Relaxed structures from a DFT study of an O vacancy near the interface of amorphous HfO2 on monolayer WSe2

They can include metastable forms and reference structures, such as a clean host or a free molecule. Learned potentials proposed many of the starting structures, and made any amorphous part.

A periodic cell (H8Hf50O103Se32W16, charge +1, net moment 1 μB), relaxed in r2SCAN+rVV10:
209
Lattice="13.1978 0 0 0 11.4296 0 0 0 20.1295" pbc="T T T"
Se 5.293 0.695 1.437
Se 8.637 0.707 1.524
Se 10.301 3.546 1.525
Se 6.942 3.55 1.501
Se 5.255 6.432 1.509
Se 8.627 6.442 1.47
Se 6.967 9.332 1.499
Se 10.299 9.294 1.523
Se 1.99 0.691 1.609
Se 11.935 0.711 1.564
Se 3.627 3.523 1.579
Se 0.366 3.551 1.567
Se 1.988 6.418 1.569
Se 11.944 6.4 1.553
Se 0.363 9.275 1.564
Se 3.622 9.36 1.622
W 6.963 5.503 3.127
W 5.309 2.535 3.196
W 8.627 2.62 3.166
W 11.911 2.609 3.235
W 0.358 5.452 3.239
W 3.645 5.47 3.203
W 10.263 5.462 3.171
W 1.982 8.314 3.241
W 8.631 8.343 3.153
W 11.913 8.314 3.212
W 5.317 8.351 3.165
W 6.921 11.245 3.177
W 10.279 11.18 3.208
W 1.989 2.595 3.257
W 0.344 11.158 3.26
W 3.734 11.269 3.253
Se 8.61 0.727 4.849
Se 6.973 3.592 4.793
Se 5.323 6.44 4.797
Se 8.601 6.431 4.804
Se 6.974 9.304 4.819
Se 2.014 0.689 4.927
Se 11.894 0.706 4.911
Se 0.344 3.561 4.922
Se 3.672 3.554 4.869
Se 10.236 3.578 4.863
Se 2.004 6.409 4.892
Se 11.882 6.408 4.883
Se 0.344 9.251 4.916
Se 3.683 9.296 4.87
Se 10.249 9.27 4.866
Se 5.385 0.742 4.979
H 5.882 6.603 7.032
H 2.908 5.706 7.1
O 5.463 3.407 7.301
H 8.496 7.088 7.271
H 0.435 0.361 7.531
O 3.571 6.048 7.717
O 1.041 2.103 7.798
O 0.181 10.88 7.756
O 11.077 2.431 7.862
O 6.181 6.27 7.895
O 8.424 7.737 7.988
Hf 6.016 1.687 8.089
O 2.889 9.404 8.2
O 4.08 0.943 8.323
O 8.03 1.319 8.512
O 13.173 5.059 8.476
Hf 12.771 3.19 8.61
O 1.104 7.68 8.56
Hf 5.038 4.678 8.754
O 11.987 8.64 8.901
O 10.728 6.386 9.024
O 6.073 11.13 9.005
Hf 2.464 1.869 9.127
Hf 3.059 7.527 9.078
Hf 0.712 9.66 9.136
O 3.226 3.774 9.242
Hf 10.059 8.254 9.28
O 5.069 8.526 9.327
Hf 4.127 10.464 9.34
Hf 9.992 1.967 9.369
Hf 6.867 7.451 9.466
O 8.826 3.68 9.637
Hf 12.789 6.701 9.551
O 5.875 2.873 9.723
O 9.925 11.16 9.749
O 2.155 11.382 9.84
O 8.149 9.173 9.889
Hf 7.852 11.201 9.929
O 6.519 5.458 10.206
O 4.125 6.098 10.223
O 0.868 2.882 10.268
O 11.375 3.621 10.311
O 11.735 1.296 10.429
Hf 9.971 5.156 10.573
O 1.652 6.211 10.641
O 2.344 9.031 10.628
O 8.817 6.986 10.7
Hf 7.335 3.279 11.044
Hf 2.355 4.359 11.039
O 13.123 10.574 10.957
O 8.421 1.399 11.172
O 3.232 2.022 11.209
O 13.178 8.034 11.177
O 10.552 8.891 11.204
O 11.62 6.043 11.388
Hf 11.202 11.014 11.396
O 4.33 10.753 11.464
O 6.416 7.835 11.59
O 7.059 10.488 11.74
Hf 12.673 2.593 11.826
Hf 5.25 6.08 11.902
Hf 1.771 10.993 11.871
Hf 8.467 8.669 12.033
O 8.867 4.384 12.111
Hf 1.784 7.741 12.129
O 6.325 1.858 12.35
O 0.872 4.163 12.431
O 3.758 4.709 12.405
Hf 4.431 1.246 12.532
O 6.321 4.416 12.536
O 3.864 7.807 12.519
Hf 11.763 7.622 12.627
O 0.801 1.217 12.698
Hf 5.371 9.382 12.67
O 9.394 10.586 12.747
O 11.272 1.109 12.927
Hf 7.738 0.515 13.162
O 1.365 9.486 13.182
O 11.703 3.726 13.272
O 2.985 0.128 13.479
O 0.48 6.971 13.511
O 9.797 8.049 13.513
O 7.232 8.888 13.705
O 11.93 9.512 13.65
O 8.577 2.312 13.76
Hf 7.849 4.27 13.91
O 5.819 11.274 13.905
O 3.683 2.486 14.04
Hf 0.026 5.037 14.133
O 5.264 6.313 14.117
O 8.033 6.257 14.11
Hf 10.547 2.458 14.199
O 11.462 6.183 14.164
Hf 4.302 4.37 14.423
Hf 1.879 1.539 14.504
O 2.69 5.573 14.64
O 4.81 8.97 14.661
Hf 10.13 9.952 14.656
O 0.546 3.064 14.834
O 8.755 0.112 15.116
O 6.265 3.917 15.1
Hf 6.702 7.543 15.138
Hf 0.279 9.572 15.063
O 9.604 4.259 15.153
Hf 9.795 6.495 15.184
Hf 3.501 7.296 15.248
O 1.116 11.341 15.544
O 2.002 8.6 15.682
Hf 5.36 10.573 15.825
O 11.627 10.759 15.824
O 10.101 8.4 15.963
O 11.297 2.298 16.065
O 13.072 5.16 16.184
O 7.042 9.434 16.384
O 2.152 2.188 16.533
O 4.211 4.001 16.521
O 7.967 6.714 16.5
O 5.214 7.234 16.466
O 6.194 0.915 16.618
O 12.815 8.404 16.744
O 3.747 11.395 16.66
O 8.071 2.835 16.908
Hf 0.211 3.159 16.891
Hf 8.272 0.764 17.132
Hf 6.195 3.565 17.098
O 10.338 5.778 17.053
O 2.96 6.688 17.084
Hf 10.002 3.695 17.222
Hf 1.889 0.254 17.521
Hf 11.379 0.525 17.463
O 9.6 10.666 17.561
Hf 1.585 8.077 17.736
O 0.029 1.241 17.788
Hf 10.821 8.851 17.823
Hf 12.319 5.89 17.996
O 9.895 1.722 18.096
Hf 3.17 3.218 18.091
O 6.345 5.237 18.139
O 5.248 10.02 18.076
O 11.825 3.907 18.167
O 1.354 3.906 18.299
Hf 4.683 6.647 18.294
Hf 5.078 0.562 18.445
Hf 8.089 6.448 18.43
Hf 7.209 9.479 18.402
O 1.417 9.997 18.366
O 5.235 2.605 18.543
O 8.893 8.306 18.571
O 11.931 10.389 18.72
O 7.23 0.081 18.765
O 3.111 1.234 18.842
O 0.741 6.673 18.759
H 12.899 10.231 18.841
O 8.959 4.575 18.873
O 11.296 7.333 18.891
O 6.451 7.635 18.918
O 3.383 8.083 19.013
O 3.611 5.05 19.109
H 2.705 5.384 19.269
H 8.542 3.988 19.522
H 3.578 8.819 19.611

A periodic cell (H8Hf50O103Se32W16, charge +2), relaxed in HSE06+D3(BJ):
209
Lattice="13.1978 0 0 0 11.4296 0 0 0 20.1295" pbc="T T T"
Se 8.668 0.699 1.55
Se 6.98 3.546 1.533
Se 8.648 6.43 1.527
Se 2.015 0.685 1.629
Se 5.31 0.719 1.597
Se 11.958 0.697 1.594
Se 0.39 3.546 1.596
Se 3.647 3.523 1.611
Se 10.326 3.544 1.552
Se 2.014 6.42 1.61
Se 5.281 6.413 1.563
Se 11.965 6.405 1.58
Se 0.394 9.27 1.604
Se 3.639 9.308 1.62
Se 7.003 9.301 1.563
Se 10.321 9.285 1.57
W 5.34 2.627 3.23
W 8.653 2.61 3.185
W 11.936 2.599 3.244
W 3.66 5.445 3.231
W 6.988 5.466 3.163
W 10.295 5.456 3.192
W 5.326 8.343 3.193
W 8.652 8.332 3.191
W 11.94 8.307 3.236
W 7.009 11.203 3.206
W 10.296 11.182 3.23
W 2.017 2.587 3.273
W 0.373 5.45 3.252
W 2.031 8.323 3.268
W 0.38 11.163 3.276
W 3.679 11.185 3.276
Se 7.026 3.585 4.825
Se 5.344 6.424 4.806
Se 8.631 6.413 4.816
Se 6.995 9.281 4.839
Se 2.028 0.687 4.935
Se 5.378 0.73 4.892
Se 8.645 0.724 4.866
Se 11.921 0.7 4.909
Se 0.363 3.556 4.914
Se 3.677 3.552 4.893
Se 10.27 3.569 4.864
Se 2.019 6.402 4.892
Se 11.91 6.402 4.891
Se 0.372 9.252 4.921
Se 3.707 9.264 4.906
Se 10.28 9.268 4.876
H 5.876 6.642 7.03
H 2.905 5.765 7.101
O 5.486 3.401 7.284
H 8.52 7.076 7.285
H 0.432 0.368 7.548
O 3.575 6.085 7.715
O 0.202 10.878 7.747
O 1.038 2.106 7.784
O 11.089 2.443 7.855
O 6.175 6.304 7.884
O 8.445 7.727 7.992
Hf 6.019 1.705 8.115
O 2.904 9.389 8.22
O 4.09 0.945 8.32
O 8.031 1.328 8.511
O 13.178 5.085 8.452
Hf 12.783 3.218 8.583
O 1.111 7.693 8.578
Hf 5.037 4.695 8.72
O 11.993 8.634 8.918
O 10.739 6.38 9.037
O 6.086 11.126 8.981
Hf 2.461 1.876 9.11
Hf 3.055 7.523 9.112
Hf 0.709 9.664 9.137
O 3.23 3.773 9.19
Hf 10.067 8.24 9.297
Hf 4.134 10.473 9.329
Hf 10.013 1.979 9.36
O 5.062 8.509 9.386
Hf 6.885 7.457 9.469
O 8.846 3.687 9.642
Hf 12.799 6.701 9.56
O 5.881 2.899 9.713
O 9.932 11.177 9.747
O 8.166 9.171 9.882
Hf 7.869 11.199 9.907
O 2.171 11.394 9.85
O 0.88 2.909 10.239
O 6.506 5.492 10.178
O 4.088 6.015 10.227
O 11.397 3.63 10.29
O 11.736 1.308 10.431
Hf 9.993 5.157 10.586
O 1.657 6.225 10.646
O 8.83 6.991 10.709
O 2.316 9.054 10.653
Hf 7.354 3.29 11.034
Hf 2.404 4.361 11.017
O 13.12 10.579 10.958
O 8.424 1.395 11.164
O 3.242 2.083 11.181
O 13.172 8.033 11.198
O 10.545 8.9 11.222
O 11.629 6.049 11.394
O 4.354 10.772 11.434
Hf 11.201 11.038 11.397
O 6.448 7.828 11.613
O 7.096 10.472 11.725
Hf 12.706 2.608 11.805
Hf 5.247 6.073 11.886
Hf 1.759 10.97 11.874
Hf 8.476 8.691 12.045
O 8.896 4.351 12.122
Hf 1.766 7.74 12.132
O 6.339 1.889 12.33
O 0.917 4.16 12.419
O 3.791 4.687 12.413
Hf 4.438 1.277 12.488
O 6.367 4.445 12.504
O 3.88 7.798 12.453
Hf 11.755 7.628 12.643
Hf 5.364 9.37 12.611
O 0.805 1.213 12.685
O 9.425 10.6 12.757
O 11.281 1.14 12.922
Hf 7.766 0.528 13.122
O 11.745 3.752 13.242
O 1.374 9.48 13.217
O 3.006 0.144 13.45
O 0.478 6.975 13.518
O 9.774 8.069 13.541
O 7.215 8.929 13.747
O 11.941 9.474 13.683
O 8.608 2.293 13.783
O 5.801 11.321 13.79
Hf 7.848 4.246 13.908
O 3.688 2.475 14.031
Hf 0.037 5.043 14.11
O 7.999 6.234 14.124
O 5.244 6.298 14.102
Hf 10.578 2.509 14.178
O 11.449 6.201 14.171
Hf 4.287 4.364 14.431
Hf 1.874 1.542 14.484
O 2.689 5.579 14.629
O 4.788 8.983 14.61
Hf 10.147 9.968 14.687
O 0.568 3.068 14.848
O 8.64 0.027 15.089
O 6.25 3.878 15.075
O 9.612 4.278 15.145
Hf 6.631 7.526 15.082
Hf 0.277 9.546 15.094
Hf 9.764 6.524 15.169
Hf 3.463 7.294 15.267
O 1.201 11.305 15.541
O 1.989 8.589 15.748
Hf 5.369 10.675 15.65
O 11.706 10.778 15.784
O 11.291 2.305 16.047
O 10.136 8.418 15.982
O 13.101 5.177 16.143
O 5.17 7.238 16.441
O 2.229 2.124 16.51
O 4.226 3.994 16.533
O 7.949 6.916 16.463
O 6.134 0.955 16.61
O 6.702 9.586 16.645
O 12.796 8.281 16.791
O 8.085 2.804 16.87
Hf 0.222 3.199 16.899
O 3.879 11.105 16.891
Hf 8.271 0.735 17.107
Hf 6.197 3.484 17.075
O 10.205 5.817 17.069
O 2.929 6.631 17.087
Hf 9.995 3.7 17.229
Hf 11.403 0.543 17.431
O 9.677 10.709 17.433
Hf 1.898 0.232 17.52
O 0.061 1.253 17.761
Hf 1.618 8.062 17.795
Hf 12.302 6.034 17.893
Hf 10.739 8.876 17.875
O 6.41 5.213 18.01
O 9.907 1.721 18.075
Hf 3.199 3.184 18.091
O 11.84 4.011 18.085
Hf 4.681 6.561 18.246
O 1.394 3.865 18.294
Hf 8.116 6.479 18.351
O 1.349 9.994 18.352
Hf 5.078 0.533 18.474
O 5.246 2.594 18.591
O 8.81 8.403 18.647
O 7.25 0.101 18.715
Hf 7.02 9.472 18.661
O 11.917 10.395 18.701
O 3.116 1.221 18.831
O 0.713 6.667 18.788
H 12.883 10.218 18.8
O 8.944 4.588 18.871
O 11.205 7.327 18.91
O 6.414 7.536 18.926
O 3.514 8.136 18.926
O 3.623 5.008 19.147
H 3.995 8.963 19.179
O 5.18 10.109 19.162
H 2.716 5.322 19.308
H 8.497 4.023 19.512

A periodic cell (H8Hf50O103Se32W16, charge +1, net moment 1 μB), relaxed in HSE06+D3(BJ):
209
Lattice="13.1978 0 0 0 11.4296 0 0 0 20.1295" pbc="T T T"
Se 6.995 3.558 1.537
Se 8.663 6.443 1.535
Se 2.033 0.695 1.619
Se 5.329 0.727 1.601
Se 8.681 0.71 1.551
Se 11.971 0.709 1.587
Se 3.667 3.536 1.602
Se 0.403 3.559 1.582
Se 10.34 3.555 1.553
Se 2.033 6.432 1.598
Se 5.303 6.425 1.561
Se 11.975 6.419 1.573
Se 0.407 9.282 1.595
Se 3.662 9.324 1.612
Se 7.023 9.313 1.562
Se 10.333 9.296 1.57
W 5.353 2.639 3.229
W 8.668 2.62 3.188
W 11.953 2.611 3.238
W 0.389 5.463 3.239
W 3.675 5.458 3.224
W 7.005 5.476 3.168
W 10.312 5.468 3.193
W 8.667 8.344 3.197
W 11.956 8.319 3.232
W 5.345 8.357 3.191
W 7.026 11.212 3.211
W 10.312 11.194 3.229
W 2.031 2.601 3.259
W 2.049 8.335 3.257
W 0.396 11.177 3.267
W 3.693 11.197 3.274
Se 7.039 3.593 4.829
Se 5.355 6.436 4.804
Se 8.648 6.423 4.821
Se 7.009 9.291 4.845
Se 2.04 0.704 4.927
Se 5.391 0.743 4.893
Se 8.665 0.734 4.868
Se 11.94 0.714 4.903
Se 0.383 3.572 4.903
Se 3.683 3.566 4.883
Se 10.289 3.58 4.863
Se 2.032 6.415 4.88
Se 11.931 6.414 4.886
Se 0.391 9.265 4.911
Se 3.72 9.274 4.901
Se 10.299 9.28 4.877
H 5.871 6.558 7.016
H 2.816 5.728 7.137
O 5.399 3.441 7.247
H 8.419 6.998 7.322
H 0.34 0.344 7.54
O 3.51 6.076 7.705
O 0.102 10.858 7.742
O 0.948 2.111 7.773
O 10.99 2.454 7.841
O 6.145 6.242 7.887
Hf 5.949 1.723 8.036
O 8.339 7.68 7.998
O 2.773 9.417 8.205
O 3.997 0.984 8.267
O 7.963 1.333 8.427
O 13.091 5.044 8.483
Hf 12.68 3.179 8.617
O 1.038 7.655 8.576
Hf 4.963 4.683 8.73
O 11.902 8.6 8.9
O 6.007 11.165 8.883
O 10.64 6.359 8.999
Hf 2.379 1.899 9.088
Hf 3.015 7.55 9.082
Hf 0.639 9.632 9.115
O 3.136 3.838 9.218
O 5.029 8.627 9.238
Hf 9.89 1.986 9.334
Hf 9.957 8.217 9.289
Hf 4.062 10.512 9.266
Hf 12.691 6.693 9.523
Hf 6.736 7.458 9.465
O 8.753 3.704 9.599
O 5.784 2.865 9.658
O 9.834 11.164 9.703
O 8.068 9.152 9.83
Hf 7.781 11.186 9.816
O 2.094 11.42 9.841
O 4.34 6.308 10.106
O 0.772 2.849 10.25
O 6.523 5.357 10.224
O 11.285 3.615 10.314
O 11.639 1.298 10.376
Hf 9.902 5.152 10.564
O 1.809 6.2 10.629
O 2.25 9.041 10.642
O 8.791 7.006 10.73
O 13.019 10.542 10.931
Hf 7.226 3.389 10.989
O 8.326 1.4 11.078
O 3.144 2.147 11.145
Hf 2.265 4.258 11.078
O 13.146 7.96 11.164
O 10.469 8.943 11.205
O 4.323 10.777 11.345
O 11.548 6.049 11.356
Hf 11.111 11.041 11.355
O 6.389 7.845 11.574
O 7.045 10.47 11.643
Hf 12.556 2.554 11.84
Hf 5.231 6.082 11.904
Hf 1.649 10.939 11.85
Hf 8.437 8.716 12.049
O 8.802 4.333 12.09
Hf 1.747 7.684 12.119
O 6.231 1.929 12.225
O 3.743 4.737 12.327
Hf 4.349 1.268 12.403
O 0.767 4.149 12.403
O 3.841 7.817 12.485
O 6.28 4.434 12.591
Hf 11.715 7.603 12.627
Hf 5.293 9.379 12.599
O 0.732 1.196 12.671
O 11.248 1.093 12.877
O 9.336 10.652 12.859
Hf 7.605 0.574 12.957
O 1.353 9.432 13.192
O 2.935 0.144 13.348
O 11.649 3.617 13.342
O 0.427 6.922 13.494
O 9.759 8.09 13.523
O 7.159 8.957 13.697
O 11.965 9.459 13.656
O 5.681 11.34 13.653
O 8.506 2.216 13.805
Hf 7.885 4.241 13.923
O 3.666 2.48 13.956
Hf 13.094 4.972 14.109
O 8.007 6.244 14.111
O 11.376 6.174 14.126
O 5.276 6.339 14.083
Hf 10.467 2.287 14.322
Hf 4.36 4.337 14.385
Hf 1.857 1.535 14.458
O 2.804 5.567 14.616
O 4.817 9.021 14.624
Hf 10.298 9.994 14.681
O 0.602 3.072 14.834
O 6.303 3.885 15.098
Hf 6.652 7.563 15.082
Hf 0.355 9.441 15.096
O 9.584 4.229 15.176
Hf 9.741 6.537 15.193
Hf 3.535 7.281 15.257
O 9.903 0.561 15.448
O 1.243 11.253 15.472
Hf 5.539 10.742 15.587
O 2.065 8.569 15.754
O 11.891 10.444 15.946
O 10.139 8.432 15.966
O 11.447 2.491 16.13
O 13.102 5.163 16.118
O 5.223 7.218 16.441
O 2.255 2.096 16.466
O 4.259 3.936 16.48
O 7.957 6.91 16.454
O 6.182 1.052 16.631
O 6.775 9.539 16.605
O 12.899 8.058 16.782
O 3.989 11.133 16.817
Hf 0.216 3.204 16.9
O 8.135 2.852 16.954
Hf 8.336 0.798 17.124
Hf 6.221 3.444 17.088
O 10.201 5.855 17.088
O 2.992 6.607 17.085
Hf 11.368 0.539 17.259
Hf 10.083 3.738 17.287
Hf 1.921 0.204 17.446
O 9.596 10.654 17.549
O 0.062 1.198 17.648
Hf 1.699 8.022 17.813
Hf 12.382 6.141 17.87
Hf 10.741 8.91 17.872
O 6.434 5.188 18.034
O 9.97 1.736 18.095
Hf 3.22 3.148 18.05
O 11.9 4.112 18.142
O 1.426 3.803 18.317
Hf 4.737 6.545 18.251
Hf 8.142 6.457 18.343
O 1.381 9.965 18.282
Hf 5.099 0.518 18.439
O 5.242 2.586 18.617
Hf 7.113 9.489 18.606
O 7.271 0.124 18.706
O 8.86 8.351 18.671
O 11.877 10.463 18.689
O 3.125 1.176 18.788
O 0.806 6.632 18.833
H 12.836 10.298 18.789
O 8.997 4.612 18.933
O 11.287 7.394 18.932
O 6.463 7.549 18.913
O 3.58 8.122 18.948
O 3.653 4.985 19.115
H 4.093 8.951 19.147
O 5.249 10.085 19.116
H 2.736 5.294 19.23
H 8.521 4.031 19.535

A periodic cell (H8Hf50O103Se32W16), relaxed in HSE06+D3(BJ):
209
Lattice="13.1978 0 0 0 11.4296 0 0 0 20.1295" pbc="T T T"
Se 6.987 3.531 1.543
Se 8.657 6.418 1.541
Se 2.029 0.669 1.624
Se 5.326 0.7 1.609
Se 8.671 0.68 1.552
Se 11.966 0.682 1.592
Se 0.398 3.531 1.587
Se 3.663 3.508 1.609
Se 10.334 3.529 1.555
Se 2.029 6.405 1.603
Se 5.299 6.398 1.567
Se 11.968 6.393 1.575
Se 0.401 9.256 1.599
Se 3.658 9.296 1.616
Se 7.016 9.282 1.569
Se 10.323 9.267 1.575
W 5.348 2.611 3.238
W 8.662 2.592 3.19
W 11.946 2.585 3.243
W 0.383 5.437 3.242
W 3.67 5.431 3.23
W 7 5.449 3.174
W 10.305 5.441 3.197
W 5.339 8.329 3.199
W 8.659 8.317 3.206
W 11.949 8.292 3.236
W 7.019 11.181 3.219
W 10.305 11.167 3.232
W 2.026 2.574 3.266
W 2.043 8.308 3.261
W 0.39 11.15 3.273
W 3.688 11.17 3.279
Se 7.036 3.565 4.835
Se 5.349 6.407 4.81
Se 8.643 6.394 4.828
Se 2.034 0.676 4.934
Se 5.384 0.714 4.9
Se 8.659 0.707 4.872
Se 11.933 0.687 4.908
Se 0.376 3.546 4.907
Se 3.678 3.538 4.892
Se 10.282 3.552 4.866
Se 2.025 6.388 4.885
Se 11.925 6.387 4.889
Se 0.385 9.238 4.915
Se 3.713 9.247 4.907
Se 7.002 9.263 4.855
Se 10.294 9.255 4.882
H 5.813 6.665 7.047
H 2.826 5.75 7.145
O 5.434 3.44 7.259
H 8.488 7.037 7.321
H 0.364 0.363 7.546
O 3.526 6.109 7.699
O 0.138 10.865 7.71
O 0.944 2.104 7.775
O 10.991 2.501 7.835
O 6.125 6.318 7.891
O 8.397 7.721 7.992
Hf 5.953 1.735 8.086
O 2.821 9.393 8.201
O 4.017 0.973 8.281
O 7.96 1.354 8.446
O 13.093 5.064 8.482
Hf 12.691 3.193 8.619
O 1.04 7.685 8.563
Hf 4.982 4.715 8.722
O 11.929 8.64 8.92
O 6.024 11.152 8.93
O 10.673 6.395 9.032
Hf 2.389 1.901 9.088
O 3.159 3.809 9.15
Hf 2.991 7.534 9.122
Hf 0.646 9.659 9.116
Hf 9.999 8.257 9.315
O 5.004 8.538 9.339
Hf 4.074 10.492 9.284
Hf 9.918 2.02 9.353
Hf 6.824 7.483 9.48
O 8.771 3.746 9.603
Hf 12.73 6.704 9.566
O 5.811 2.916 9.689
O 9.859 11.209 9.721
O 8.103 9.194 9.846
O 2.099 11.409 9.816
Hf 7.803 11.228 9.872
O 0.824 2.915 10.238
O 6.479 5.484 10.184
O 4.082 6.061 10.205
O 11.71 1.338 10.319
O 11.302 3.648 10.322
Hf 9.92 5.184 10.592
O 1.635 6.24 10.62
O 2.24 9.049 10.631
O 8.788 7.032 10.72
O 13.037 10.585 10.928
Hf 7.294 3.321 11.015
Hf 2.343 4.352 11.016
O 8.382 1.459 11.07
O 3.176 2.133 11.123
O 13.113 8.025 11.202
O 10.471 8.985 11.228
O 4.295 10.771 11.349
O 11.556 6.081 11.392
Hf 11.141 11.101 11.362
O 6.387 7.843 11.584
O 7.064 10.492 11.678
Hf 12.619 2.625 11.822
Hf 1.675 10.984 11.84
Hf 5.218 6.068 11.895
O 8.838 4.337 12.11
Hf 1.709 7.733 12.134
Hf 8.441 8.747 12.073
O 6.278 1.886 12.261
Hf 4.374 1.284 12.415
O 0.853 4.209 12.391
O 3.744 4.698 12.39
O 3.815 7.808 12.447
O 6.316 4.43 12.519
Hf 5.275 9.365 12.597
O 0.748 1.233 12.666
Hf 11.69 7.653 12.669
O 11.254 1.207 12.789
O 9.346 10.67 12.902
Hf 7.615 0.51 13.122
O 1.347 9.485 13.18
O 2.938 0.167 13.346
O 11.744 3.688 13.337
O 9.724 8.056 13.519
O 0.431 7.031 13.567
O 5.625 11.301 13.624
O 7.136 8.959 13.706
O 11.908 9.5 13.688
O 8.516 2.233 13.81
Hf 7.841 4.231 13.923
O 3.682 2.474 13.979
Hf 13.183 5.023 14.123
O 7.971 6.226 14.105
O 11.415 6.19 14.148
O 5.232 6.311 14.062
Hf 10.496 2.385 14.266
Hf 4.287 4.356 14.425
Hf 1.868 1.539 14.463
O 2.713 5.592 14.626
O 4.796 8.99 14.612
O 0.661 3.114 14.843
Hf 10.215 10.03 14.801
O 6.242 3.886 15.076
O 9.59 4.251 15.133
Hf 6.629 7.548 15.079
Hf 0.327 9.431 15.079
Hf 9.737 6.495 15.167
O 10.099 0.659 15.342
Hf 3.499 7.293 15.27
O 1.232 11.252 15.456
Hf 5.617 10.734 15.552
O 2.042 8.584 15.778
O 10.192 8.342 15.952
O 11.913 10.374 16.003
O 11.479 2.574 16.105
O 13.124 5.182 16.144
O 7.95 6.887 16.437
O 5.198 7.125 16.416
O 2.271 2.09 16.48
O 4.233 3.961 16.522
O 6.115 1.109 16.614
O 6.694 9.387 16.58
O 12.888 8.047 16.832
O 4.012 11.116 16.815
Hf 8.284 0.771 16.887
O 8.126 2.852 16.86
Hf 0.229 3.217 16.904
Hf 6.204 3.411 17.069
O 10.17 5.824 17.097
O 2.965 6.615 17.101
Hf 11.37 0.584 17.167
O 9.591 10.59 17.177
Hf 10.078 3.712 17.277
Hf 1.944 0.176 17.422
O 0.067 1.198 17.607
Hf 1.678 8.026 17.837
Hf 10.779 8.908 17.816
Hf 12.371 6.131 17.892
O 9.945 1.691 18.009
O 6.45 5.156 18.028
Hf 3.216 3.127 18.081
O 11.892 4.105 18.159
Hf 4.742 6.509 18.242
Hf 8.166 6.438 18.314
O 1.384 9.97 18.309
Hf 5.099 0.504 18.407
O 1.423 3.785 18.353
O 7.318 0.061 18.534
Hf 7.097 9.45 18.541
O 5.241 2.575 18.634
O 8.868 8.37 18.623
O 11.745 10.54 18.705
O 3.126 1.15 18.792
O 8.983 4.573 18.933
O 0.789 6.631 18.868
O 11.261 7.396 18.926
O 6.47 7.509 18.907
H 12.692 10.413 18.885
O 3.602 8.105 18.95
O 3.644 4.977 19.138
O 5.275 10.096 19.147
H 2.727 5.29 19.234
H 4.109 8.931 19.16
H 8.466 3.997 19.504
